Relaxed structures from a DFT study of these cases:
- a Ge dangling bond (backed by three O) with added H near the interface of nitrided GeO2 on Ge(001)
- a Ge dangling bond (backed by three O) near the interface of nitrided GeO2 on Ge(001)

They can include metastable forms and reference structures, such as a clean host or a free molecule. Learned potentials proposed many of the starting structures, and made any amorphous part.

A periodic cell (Ge125H5N8O56, charge +1), relaxed in r2SCAN:
194
Lattice="11.3532 0 0 0 11.3532 0 0.4159 -0.037 28.0251" pbc="T T T"
O 5.491 0.01 0.125
O 0.218 6.111 0.065
O 5.667 5.476 0.182
Ge 6.959 6.556 0.806
Ge 4.506 10.026 0.789
Ge 1.189 0.93 0.887
Ge 1.527 7.035 0.941
Ge 10.655 10.586 0.949
Ge 9.562 3.568 1.04
Ge 4.49 4.4 0.998
Ge 7.724 1.913 1.193
Ge 5.898 8.453 2.078
Ge 0.166 2.737 2.216
Ge 8.63 5.517 2.249
Ge 0.182 8.651 2.194
Ge 8.809 0.058 2.323
Ge 2.956 11.261 2.258
Ge 5.824 2.835 2.36
Ge 2.957 5.67 2.37
Ge 10.084 7.09 3.534
Ge 7.324 9.874 3.557
Ge 4.39 1.353 3.66
Ge 1.548 4.175 3.669
Ge 4.441 7.149 3.657
Ge 10.156 1.429 3.818
Ge 7.22 4.255 3.81
Ge 1.608 9.88 3.763
Ge 0.136 5.662 5.022
Ge 8.694 8.475 5.04
Ge 5.872 11.283 5.018
Ge 2.982 2.78 5.097
Ge 5.82 5.724 5.135
Ge 3.04 8.491 5.145
Ge 8.683 2.836 5.172
Ge 0.203 11.328 5.167
Ge 7.26 1.359 6.499
Ge 4.4 4.24 6.498
Ge 10.101 4.284 6.532
Ge 1.587 7.032 6.49
Ge 7.27 7.121 6.526
Ge 4.464 9.925 6.522
Ge 10.106 9.89 6.51
Ge 1.596 1.397 6.573
Ge 0.164 2.844 7.95
Ge 5.836 2.808 7.891
Ge 2.995 5.639 7.947
Ge 8.687 5.699 7.932
Ge 0.184 8.471 7.906
Ge 3.036 11.33 7.942
Ge 8.689 11.321 7.931
Ge 5.855 8.515 7.964
Ge 4.433 1.406 9.342
Ge 7.25 4.258 9.298
Ge 1.616 9.879 9.336
Ge 10.091 1.415 9.372
Ge 1.587 4.233 9.382
Ge 4.421 7.075 9.377
Ge 10.118 7.096 9.351
Ge 7.282 9.929 9.369
Ge 0.191 11.298 10.734
Ge 5.854 0.004 10.751
Ge 3.017 2.8 10.77
Ge 8.646 2.888 10.752
Ge 5.858 5.643 10.772
Ge 0.181 5.688 10.765
Ge 3.014 8.493 10.825
Ge 8.699 8.504 10.766
Ge 1.619 1.335 12.162
Ge 7.2 1.481 12.155
Ge 4.434 4.214 12.188
Ge 10.069 4.331 12.168
Ge 1.579 7.058 12.248
Ge 7.292 7.081 12.185
Ge 4.488 9.935 12.208
Ge 10.129 9.897 12.181
Ge 8.675 0.065 13.44
Ge 11.477 2.799 13.42
Ge 3.038 5.601 13.613
Ge 5.907 8.491 13.621
Ge 3.086 -0.018 13.65
Ge 5.78 2.814 13.696
Ge 8.706 5.766 13.694
Ge 11.479 8.453 13.681
Ge 10.047 1.468 14.862
Ge 1.514 4.11 14.871
Ge 7.354 10.037 14.917
Ge 7.287 4.249 14.999
Ge 4.471 7.051 15.014
Ge 1.643 9.878 14.984
Ge 4.395 1.388 15.243
Ge 10.004 7.212 15.312
Ge 11.574 0.099 16.133
Ge 0.34 5.687 16.29
Ge 8.733 2.879 16.352
Ge 6.034 5.791 16.419
Ge 2.752 8.128 16.354
Ge 2.537 2.571 16.503
Ge 9.061 9.284 16.515
Ge 5.981 11.296 16.503
O 1.707 6.739 16.62
O 7.263 7.003 16.934
N 1.256 1.327 17.163
H 9.665 3.725 17.212
N 10.458 10.355 17.188
O 4.944 10.242 17.504
Ge 7.248 1.606 17.789
O 11.54 4.782 17.862
N 2.955 3.618 18.039
O 5.401 5.247 17.988
O 5.706 2.449 18.138
O 3.158 8.272 18.065
N 8.083 9.41 18.121
Ge 7.325 7.797 18.512
Ge 4.699 3.78 18.622
Ge 4.542 9.055 18.724
Ge 1.562 0.686 18.823
O 11.203 7.926 18.827
Ge 11.098 9.678 18.78
Ge 1.579 4.474 18.901
O 1.377 10.292 18.873
O 5.727 7.865 19.17
O 3.2 1 19.325
N 8.195 1.147 19.35
Ge 8.429 10.639 19.502
O 1.907 6.037 19.636
O 8.374 6.909 19.557
O 8.55 4.054 19.823
O 0.365 1.109 20.024
Ge 0.472 6.924 20.112
O 10.039 10.217 20.079
O 4.134 9.716 20.282
O 1.093 3.722 20.43
O 4.779 3.812 20.38
Ge 3.897 0.026 20.606
Ge 8.448 2.474 20.647
Ge 8.87 5.614 20.576
O 7.204 10.098 20.613
O 10.589 5.895 20.832
O 5.385 0.872 20.906
Ge 11.632 2.381 21.194
Ge 5.377 2.544 21.438
O 1.138 7.913 21.398
O 9.932 2.458 21.617
O 7.09 2.717 21.782
O 2.847 0.093 21.994
O 8.032 5.689 22.121
H 1.785 5.154 22.308
Ge 7.293 10.002 22.349
O 8.218 8.516 22.588
O 1.208 2.259 22.699
O 4.166 2.608 22.743
O 5.701 7.327 22.912
Ge 2.783 1.527 22.991
Ge 1.486 7.586 23.049
H 5.917 10.043 22.964
O 8.339 11.297 22.952
Ge 7.442 7.041 23.055
O 1.695 5.636 23.154
O 3.07 8.111 23.486
O 11.498 8.331 23.854
Ge 4.515 7.368 24.179
O 4.199 5.664 24.548
O 2.978 0.912 24.607
Ge 8.582 0.06 24.685
Ge 2.581 5.117 24.787
O 7.631 6.83 24.759
O 9.401 1.558 25.073
Ge 11.05 9.404 25.185
O 9.38 9.91 25.174
O 0.478 10.974 25.176
O 2.576 3.476 25.295
H 7.109 4.056 25.29
O 6.947 -0.012 25.373
O 1.651 6.385 25.499
N 8.069 4.178 25.589
O 10.291 5.894 25.607
O 4.926 8.221 25.64
Ge 2.056 0.022 25.803
Ge 8.55 5.879 25.884
O 2.644 9.767 26.099
O 5.055 1.947 26.169
Ge 8.89 2.737 26.298
Ge 11.568 6.646 26.498
Ge 3.447 2.534 26.602
O 11.332 8.384 26.588
Ge 6.364 0.912 26.752
Ge 3.882 8.837 26.942
N 2.262 1.227 27.158
O 10.212 3.401 27.262
N 7.782 1.807 27.401
O 8.348 6.794 27.369
H 10.487 10.343 27.586
O 3.05 7.456 27.65
O 3.708 3.756 27.824

A periodic cell (Ge125H5N8O56, charge -1), relaxed in r2SCAN:
194
Lattice="11.3532 0 0 0 11.3532 0 0.4159 -0.037 28.0251" pbc="T T T"
O 5.597 0.063 0.201
O 5.65 5.435 0.205
O 0.401 6.149 0.451
Ge 6.892 6.671 0.591
Ge 1.205 1.01 0.833
Ge 4.573 10.082 0.81
Ge 10.721 10.628 0.938
Ge 9.623 3.605 0.976
Ge 4.48 4.378 0.996
Ge 1.736 7.17 1.023
Ge 7.753 1.986 1.148
Ge 8.657 5.631 2.009
Ge 5.925 8.47 2.076
Ge 0.196 2.791 2.207
Ge 0.295 8.749 2.215
Ge 2.989 11.341 2.214
Ge 8.838 0.105 2.265
Ge 5.857 2.867 2.352
Ge 3.063 5.718 2.418
Ge 10.121 7.135 3.43
Ge 7.366 9.91 3.521
Ge 4.425 1.395 3.648
Ge 1.582 4.231 3.648
Ge 7.285 4.373 3.688
Ge 4.518 7.191 3.695
Ge 10.185 1.465 3.784
Ge 1.673 9.987 3.779
Ge 0.146 5.709 4.972
Ge 8.748 8.507 4.986
Ge 5.904 11.31 4.992
Ge 3.014 2.828 5.076
Ge 8.704 2.909 5.089
Ge 5.899 5.76 5.125
Ge 3.078 8.541 5.136
Ge 0.23 0.038 5.168
Ge 7.293 1.416 6.443
Ge 4.445 4.28 6.469
Ge 10.127 4.319 6.49
Ge 1.603 7.073 6.452
Ge 7.331 7.163 6.508
Ge 10.137 9.921 6.483
Ge 4.506 9.958 6.515
Ge 1.63 1.45 6.566
Ge 3.063 0.007 7.924
Ge 8.71 0.008 7.89
Ge 5.863 2.834 7.865
Ge 0.184 2.886 7.931
Ge 3.019 5.674 7.909
Ge 8.723 5.723 7.911
Ge 0.206 8.498 7.886
Ge 5.896 8.54 7.95
Ge 4.461 1.429 9.323
Ge 10.112 1.441 9.346
Ge 7.278 4.279 9.275
Ge 10.143 7.116 9.335
Ge 1.641 9.902 9.315
Ge 1.614 4.267 9.36
Ge 4.444 7.096 9.352
Ge 7.314 9.963 9.35
Ge 5.873 0.021 10.739
Ge 3.035 2.815 10.749
Ge 8.66 2.897 10.738
Ge 5.876 5.653 10.747
Ge 0.206 11.316 10.71
Ge 0.194 5.704 10.752
Ge 3.031 8.508 10.806
Ge 8.722 8.522 10.752
Ge 1.634 1.346 12.143
Ge 7.215 1.491 12.154
Ge 4.461 4.214 12.17
Ge 10.084 4.334 12.157
Ge 1.584 7.073 12.228
Ge 7.304 7.089 12.165
Ge 4.505 9.944 12.194
Ge 10.152 9.914 12.169
Ge 8.685 0.064 13.437
Ge 11.484 2.793 13.414
Ge 3.095 -0.012 13.636
Ge 3.036 5.592 13.566
Ge 5.916 8.489 13.608
Ge 5.788 2.811 13.709
Ge 8.703 5.758 13.68
Ge 11.495 8.47 13.678
Ge 1.536 4.102 14.85
Ge 10.056 1.458 14.867
Ge 7.356 10.036 14.914
Ge 7.301 4.237 15.02
Ge 4.453 7.032 14.96
Ge 1.668 9.89 14.992
Ge 4.386 1.373 15.259
Ge 9.995 7.216 15.276
Ge 11.57 0.079 16.149
Ge 0.348 5.711 16.211
Ge 2.79 8.129 16.349
Ge 8.729 2.84 16.378
Ge 5.986 5.78 16.385
Ge 2.518 2.551 16.526
Ge 9.048 9.268 16.52
Ge 5.968 11.258 16.514
O 1.682 6.789 16.577
O 7.091 7.126 16.825
N 1.219 1.322 17.197
H 9.666 3.678 17.239
N 10.466 10.301 17.176
O 4.985 10.105 17.458
O 11.527 4.772 17.729
Ge 7.239 1.553 17.815
O 5.716 2.48 18.04
O 5.359 5.253 17.965
N 2.937 3.599 18.054
O 3.24 8.146 18.057
N 8.098 9.357 18.144
Ge 7.32 7.741 18.469
Ge 4.693 3.768 18.619
Ge 4.58 8.98 18.748
O 1.407 10.202 18.738
Ge 1.594 0.599 18.82
Ge 11.118 9.596 18.766
Ge 1.495 4.435 18.851
O 11.187 7.852 18.864
O 3.27 0.891 19.201
O 8.403 6.614 19.196
O 5.785 7.833 19.261
N 8.183 1.063 19.366
Ge 8.442 10.56 19.552
O 1.796 5.944 19.671
O 8.595 3.935 19.846
O 0.693 3.557 20.122
O 10.081 10.178 20.063
O 0.55 0.863 20.187
Ge 0.398 6.862 20.21
O 4.151 9.688 20.271
O 4.843 3.757 20.367
Ge 8.761 5.561 20.524
Ge 3.944 0.011 20.566
Ge 8.482 2.376 20.676
O 7.294 9.964 20.706
O 5.447 0.852 20.792
O 10.434 5.926 20.92
Ge 11.645 2.261 21.185
Ge 5.435 2.489 21.437
O 1.082 7.885 21.436
O 9.95 2.225 21.636
O 7.139 2.622 21.823
O 2.903 0.129 21.94
O 7.643 5.702 21.851
Ge 7.255 9.887 22.459
O 1.297 2.32 22.63
O 4.275 2.52 22.762
O 5.335 7.305 22.846
O 7.973 8.325 22.817
H 5.84 10.094 22.943
Ge 2.827 1.526 22.999
Ge 7.046 6.859 23.05
Ge 1.404 7.477 23.1
O 8.385 11.098 23.067
O 1.695 5.724 23.255
O 2.846 8.268 23.685
O 11.372 8.217 23.885
Ge 4.309 7.457 24.258
O 2.941 0.782 24.559
O 7.013 6.216 24.629
H 7.653 4.045 24.805
Ge 2.345 5.129 24.811
Ge 8.618 11.284 24.8
H 9.451 6.863 24.858
O 3.878 5.934 25.015
O 9.425 1.452 25.092
O 2.763 3.44 25.117
O 0.458 10.816 25.202
Ge 11.044 9.22 25.278
O 9.384 9.796 25.372
N 8.409 4.227 25.454
O 4.906 8.493 25.544
O 6.97 11.295 25.461
Ge 1.992 0.017 25.817
O 0.99 5.504 25.806
Ge 8.51 6.062 25.761
O 5 1.848 26.176
Ge 9.009 2.747 26.251
O 2.58 9.857 26.418
Ge 3.431 2.578 26.54
O 11.412 8.184 26.654
Ge 6.389 0.954 26.777
Ge 11.402 6.425 26.93
O 7.667 7.133 26.993
Ge 3.949 8.904 26.965
N 2.175 1.321 27.091
O 9.835 5.774 27.118
O 10.395 3.056 27.303
N 7.774 1.938 27.368
O 3.142 7.463 27.604
H 10.588 10.286 27.581
O 3.687 3.711 27.855

A periodic cell (Ge125H5N8O56, charge -1), relaxed in r2SCAN:
194
Lattice="11.3532 0 0 0 11.3532 0 0.4159 -0.037 28.0251" pbc="T T T"
O 5.585 5.512 0.199
O 5.548 11.288 0.157
O 11.201 6.37 0.26
Ge 6.888 6.609 0.744
Ge 1.161 0.999 0.787
Ge 4.489 10.035 0.864
Ge 10.647 10.617 0.92
Ge 4.406 4.421 0.975
Ge 1.373 7.09 0.952
Ge 9.526 3.615 1.078
Ge 7.69 1.946 1.231
Ge 5.873 8.461 2.116
Ge 0.147 2.754 2.207
Ge 8.597 5.593 2.201
Ge 2.93 11.346 2.228
Ge 8.795 0.077 2.309
Ge 2.867 5.701 2.333
Ge 0.171 8.743 2.252
Ge 5.778 2.892 2.363
Ge 10.058 7.14 3.531
Ge 4.388 7.15 3.645
Ge 7.318 9.891 3.563
Ge 4.365 1.397 3.664
Ge 1.518 4.194 3.67
Ge 10.146 1.442 3.809
Ge 7.198 4.32 3.782
Ge 1.615 9.968 3.778
Ge 0.11 5.689 5.013
Ge 5.858 11.31 5.007
Ge 2.965 2.815 5.106
Ge 8.667 2.873 5.139
Ge 5.788 5.75 5.134
Ge 3.03 8.528 5.136
Ge 8.681 8.501 5.057
Ge 0.192 0.018 5.189
Ge 7.257 1.386 6.482
Ge 4.393 4.259 6.507
Ge 10.091 4.301 6.524
Ge 1.578 7.057 6.476
Ge 7.252 7.139 6.529
Ge 4.467 9.941 6.522
Ge 10.105 9.911 6.518
Ge 1.591 1.428 6.591
Ge 3.038 -0.009 7.942
Ge 8.686 -0.008 7.928
Ge 5.837 2.822 7.89
Ge 2.99 5.664 7.945
Ge 8.679 5.71 7.928
Ge 0.185 8.485 7.908
Ge 0.157 2.869 7.96
Ge 5.856 8.532 7.976
Ge 4.446 1.41 9.342
Ge 7.26 4.259 9.302
Ge 10.123 7.099 9.348
Ge 1.628 9.883 9.336
Ge 10.096 1.425 9.377
Ge 1.593 4.249 9.388
Ge 4.427 7.081 9.383
Ge 7.296 9.94 9.376
Ge 0.204 11.301 10.731
Ge 5.867 0.009 10.758
Ge 3.033 2.804 10.771
Ge 8.653 2.886 10.765
Ge 5.874 5.643 10.773
Ge 0.186 5.696 10.773
Ge 3.026 8.499 10.831
Ge 8.72 8.507 10.773
Ge 1.642 1.327 12.16
Ge 7.221 1.467 12.176
Ge 4.467 4.2 12.192
Ge 10.084 4.326 12.175
Ge 7.317 7.073 12.189
Ge 4.511 9.93 12.213
Ge 10.163 9.893 12.19
Ge 1.596 7.058 12.252
Ge 11.502 2.79 13.414
Ge 8.706 0.046 13.456
Ge 3.072 5.598 13.596
Ge 5.942 8.49 13.621
Ge 5.805 2.795 13.723
Ge 8.719 5.745 13.71
Ge 11.515 8.452 13.702
Ge 3.11 11.325 13.656
Ge 1.555 4.104 14.844
Ge 10.082 1.457 14.863
Ge 7.396 10.011 14.937
Ge 7.321 4.214 15.036
Ge 4.519 7.031 14.991
Ge 1.695 9.865 15.017
Ge 4.416 1.355 15.269
Ge 10.027 7.202 15.308
Ge 0.242 0.078 16.137
Ge 0.388 5.701 16.238
Ge 8.769 2.832 16.384
Ge 6.065 5.779 16.421
Ge 2.85 8.116 16.38
Ge 2.554 2.555 16.5
O 1.774 6.738 16.529
Ge 6.014 11.243 16.52
Ge 9.072 9.227 16.557
O 7.236 7.033 16.91
N 1.26 1.327 17.163
H 9.706 3.683 17.229
N 10.477 10.322 17.165
O 5.055 10.052 17.431
O 11.585 4.737 17.736
Ge 7.293 1.537 17.817
O 5.772 2.479 18.006
N 2.979 3.559 18.039
O 5.351 5.25 17.954
O 3.329 8.121 18.074
N 8.185 9.258 18.197
Ge 4.734 3.747 18.6
Ge 7.498 7.583 18.602
Ge 4.714 8.919 18.739
Ge 11.187 9.622 18.732
O 1.477 10.225 18.673
Ge 1.68 0.612 18.777
O 11.358 7.892 18.763
Ge 1.567 4.433 18.852
O 3.361 0.868 19.155
N 8.242 1.034 19.344
O 8.611 6.486 19.288
O 5.897 7.771 19.271
Ge 8.521 10.537 19.533
O 1.933 5.968 19.575
O 8.592 3.926 19.754
O 0.653 0.889 20.148
Ge 0.551 6.915 20.134
O 10.17 10.184 20.054
O 0.831 3.61 20.198
O 4.277 9.669 20.246
O 4.851 3.733 20.348
Ge 4.031 -0.013 20.521
Ge 8.551 2.408 20.611
O 5.52 0.854 20.748
O 7.376 9.977 20.711
Ge 8.889 5.465 20.797
O 10.626 6.077 20.915
Ge 0.36 2.264 21.165
O 1.349 7.918 21.346
Ge 5.508 2.487 21.402
O 10.018 2.175 21.578
O 7.388 6.272 21.559
O 7.203 2.632 21.788
O 3.009 0.097 21.919
H 9.157 4.679 22.102
Ge 7.252 10.155 22.443
O 1.358 2.263 22.628
O 4.36 2.498 22.746
H 5.831 10.427 22.865
O 8.4 0.02 23.024
Ge 2.911 1.506 22.958
Ge 7.078 7.181 22.97
Ge 1.389 7.524 23.03
O 5.367 7.642 22.976
O 7.963 8.68 23.059
O 1.586 5.77 23.331
O 11.299 8.316 23.669
O 2.744 8.293 23.847
Ge 4.276 7.561 24.314
O 3.049 0.805 24.555
O 7.279 6.5 24.565
Ge 8.631 0.076 24.755
Ge 2.445 5.157 24.762
O 4.03 5.891 24.793
O 0.529 10.911 24.978
O 2.816 3.454 25.055
Ge 11.054 9.353 25.052
O 9.448 1.574 25.172
H 7.117 3.974 25.158
O 9.425 9.953 25.304
O 6.977 0.014 25.406
O 10.086 6.039 25.575
N 7.968 4.153 25.674
O 4.808 8.45 25.732
Ge 1.999 0.078 25.751
Ge 8.348 5.904 25.783
O 1.442 5.615 26.091
O 5.02 1.889 26.255
Ge 8.862 2.758 26.347
O 11.494 8.332 26.415
Ge 3.416 2.6 26.506
Ge 11.423 6.575 26.543
O 2.511 9.961 26.507
Ge 6.359 0.891 26.795
N 2.11 1.382 27.044
Ge 3.768 8.89 27.08
O 8.099 6.901 27.226
O 10.158 3.483 27.307
N 7.775 1.796 27.45
O 2.887 7.47 27.641
H 10.513 10.216 27.576
O 3.655 3.759 27.804

A periodic cell (Ge125H5N8O56, charge -1), relaxed in r2SCAN:
194
Lattice="11.3532 0 0 0 11.3532 0 0.4159 -0.037 28.0251" pbc="T T T"
O 0.147 6.189 0.127
O 5.748 5.337 0.244
O 5.657 11.239 0.184
O 3.779 2.971 0.413
Ge 4.553 9.937 0.703
Ge 7 6.486 0.829
Ge 1.232 0.856 0.913
Ge 1.457 7.113 0.942
Ge 9.597 3.51 1.049
Ge 10.684 10.517 1.007
Ge 7.725 1.899 1.215
Ge 4.636 4.298 1.202
Ge 5.912 8.392 2.068
Ge 0.205 2.677 2.22
Ge 3.028 11.193 2.232
Ge 8.825 0.037 2.326
Ge 8.698 5.474 2.267
Ge 2.982 5.694 2.269
Ge 0.179 8.621 2.33
Ge 5.963 2.837 2.578
Ge 7.335 9.84 3.546
Ge 1.584 4.184 3.61
Ge 4.466 7.103 3.649
Ge 10.088 7.058 3.599
Ge 4.426 1.302 3.67
Ge 10.187 1.394 3.829
Ge 1.684 9.86 3.794
Ge 7.37 4.25 3.928
Ge 0.178 5.626 5.029
Ge 5.896 11.24 5.03
Ge 3.007 2.769 5.061
Ge 5.859 5.699 5.149
Ge 8.691 8.456 5.061
Ge 8.784 2.797 5.249
Ge 3.091 8.448 5.163
Ge 0.25 11.302 5.171
Ge 7.292 1.324 6.503
Ge 4.428 4.207 6.487
Ge 1.623 7 6.493
Ge 4.501 9.89 6.541
Ge 10.136 9.867 6.505
Ge 1.626 1.396 6.564
Ge 10.18 4.261 6.578
Ge 7.28 7.109 6.552
Ge 5.862 2.778 7.882
Ge 3.029 5.608 7.945
Ge 8.718 5.679 7.931
Ge 0.21 8.442 7.897
Ge 3.061 11.315 7.929
Ge 8.72 11.294 7.934
Ge 0.218 2.82 7.983
Ge 5.877 8.495 7.995
Ge 4.457 1.384 9.336
Ge 7.271 4.236 9.284
Ge 10.144 7.076 9.35
Ge 1.636 9.861 9.319
Ge 10.114 1.394 9.371
Ge 1.631 4.213 9.398
Ge 4.438 7.049 9.381
Ge 7.311 9.912 9.378
Ge 5.876 -0.012 10.748
Ge 8.662 2.868 10.741
Ge 0.208 11.272 10.721
Ge 3.052 2.777 10.777
Ge 5.883 5.62 10.761
Ge 0.206 5.666 10.762
Ge 3.026 8.475 10.815
Ge 8.723 8.482 10.764
Ge 1.633 1.31 12.143
Ge 7.215 1.471 12.149
Ge 4.463 4.2 12.182
Ge 10.081 4.312 12.154
Ge 1.593 7.044 12.24
Ge 7.311 7.059 12.172
Ge 4.499 9.919 12.193
Ge 10.142 9.883 12.171
Ge 8.684 0.049 13.431
Ge 11.482 2.768 13.392
Ge 3.058 5.586 13.597
Ge 5.921 8.475 13.597
Ge 3.095 11.321 13.632
Ge 5.801 2.807 13.691
Ge 8.722 5.751 13.683
Ge 11.479 8.434 13.662
Ge 1.517 4.09 14.823
Ge 10.055 1.451 14.852
Ge 1.637 9.865 14.949
Ge 7.351 10.024 14.902
Ge 7.306 4.242 14.996
Ge 4.488 7.047 14.994
Ge 4.393 1.39 15.214
Ge 9.998 7.217 15.3
Ge 11.572 0.068 16.119
Ge 0.337 5.678 16.22
Ge 8.733 2.851 16.348
Ge 2.744 8.124 16.305
Ge 6.054 5.8 16.4
Ge 2.532 2.561 16.47
O 1.736 6.702 16.512
Ge 9.044 9.291 16.519
Ge 5.958 11.29 16.468
O 7.28 7.005 16.931
N 1.291 1.282 17.115
H 9.668 3.68 17.219
N 10.449 10.344 17.182
O 4.861 10.279 17.449
O 11.531 4.734 17.745
Ge 7.208 1.596 17.758
O 5.386 5.269 17.948
O 5.661 2.473 17.993
N 2.945 3.637 17.967
O 3.089 8.305 18.017
N 8.029 9.438 18.099
Ge 7.281 7.823 18.506
Ge 4.676 3.795 18.563
Ge 4.471 9.092 18.68
Ge 1.458 0.7 18.819
Ge 1.55 4.486 18.835
O 11.157 7.902 18.78
Ge 11.066 9.646 18.794
O 1.331 10.302 18.887
O 5.652 7.889 19.078
N 8.119 1.16 19.331
O 3.013 1.077 19.5
O 1.862 6.055 19.527
Ge 8.378 10.652 19.507
O 8.269 6.964 19.618
O 11.453 1.153 19.814
O 8.41 4.097 19.785
Ge 0.458 6.932 20.117
O 9.979 10.193 20.068
O 4.064 9.74 20.232
O 1.056 3.632 20.27
O 4.792 3.837 20.303
Ge 8.339 2.518 20.613
Ge 8.822 5.633 20.571
O 7.148 10.116 20.608
Ge 3.825 0.024 20.658
O 10.554 5.83 20.681
O 5.321 0.902 20.799
Ge 11.503 2.382 21.05
O 1.051 8.052 21.29
Ge 5.291 2.557 21.394
O 9.83 2.518 21.549
O 7 2.718 21.767
O 8.056 5.694 22.147
O 2.943 0.005 22.155
Ge 7.238 9.992 22.354
O 1.053 2.047 22.5
O 4.052 2.62 22.645
O 8.173 8.518 22.554
Ge 2.674 1.55 22.938
H 5.851 10.026 22.945
O 5.71 7.287 22.968
Ge 1.473 7.608 22.954
O 8.267 11.307 22.953
O 1.399 5.904 23.135
Ge 7.433 7.038 23.09
O 3.089 8.207 23.343
O 11.612 8.646 23.721
H 1.603 3.723 24.125
O 3.957 5.497 24.115
Ge 4.33 7.188 24.053
O 2.654 1.308 24.641
Ge 2.318 4.969 24.58
Ge 8.568 0.056 24.682
O 7.794 6.907 24.773
O 9.335 1.585 25.069
O 9.42 9.952 25.146
Ge 11.09 9.431 25.16
H 7.051 4.117 25.447
O 6.978 11.265 25.436
O 0.499 10.973 25.501
N 8.044 4.205 25.63
O 10.35 5.789 25.67
O 1.804 6.303 25.667
O 4.747 7.812 25.669
O 3.133 10.052 25.734
Ge 2.127 0.121 25.818
Ge 8.619 5.885 25.899
O 4.987 1.7 26.126
O 3.057 4.005 26.125
Ge 8.847 2.744 26.317
Ge 11.663 6.614 26.462
O 11.271 8.329 26.505
Ge 6.359 0.85 26.791
Ge 3.565 2.547 26.827
Ge 3.885 8.856 26.783
N 2.317 1.206 27.253
O 10.206 3.344 27.279
N 7.726 1.843 27.438
O 8.352 6.781 27.397
O 2.598 8.066 27.702
H 10.502 10.119 27.69
